Relaxed surfaces of GeAuTe (P-3m1)

Miller indices refer to the conventional cell with roughly a = 4.0 Å, c = 10.8 Å. A slab's termination, or an adsorbate's site, needn't be the most stable one. Unless it was free, the lattice is the bulk crystal's, which may come from another functional.

A (0001) slab (4 Au, 4 Ge and 4 Te atoms), relaxed in r2SCAN+D4:
12
Lattice="4.0389 0 0 -2.0194 3.4978 0 0 0 32.5054" pbc="T T F"
Te 0 2.332 7.193
Au 2.019 1.166 8.707
Ge 0 0 9.776
Ge 0 0 12.279
Au 0 2.332 13.332
Te 2.019 1.166 14.916
Te 0 2.332 17.589
Au 2.019 1.166 19.174
Ge 0 0 20.227
Ge 0 0 22.73
Au 0 2.332 23.798
Te 2.019 1.166 25.313
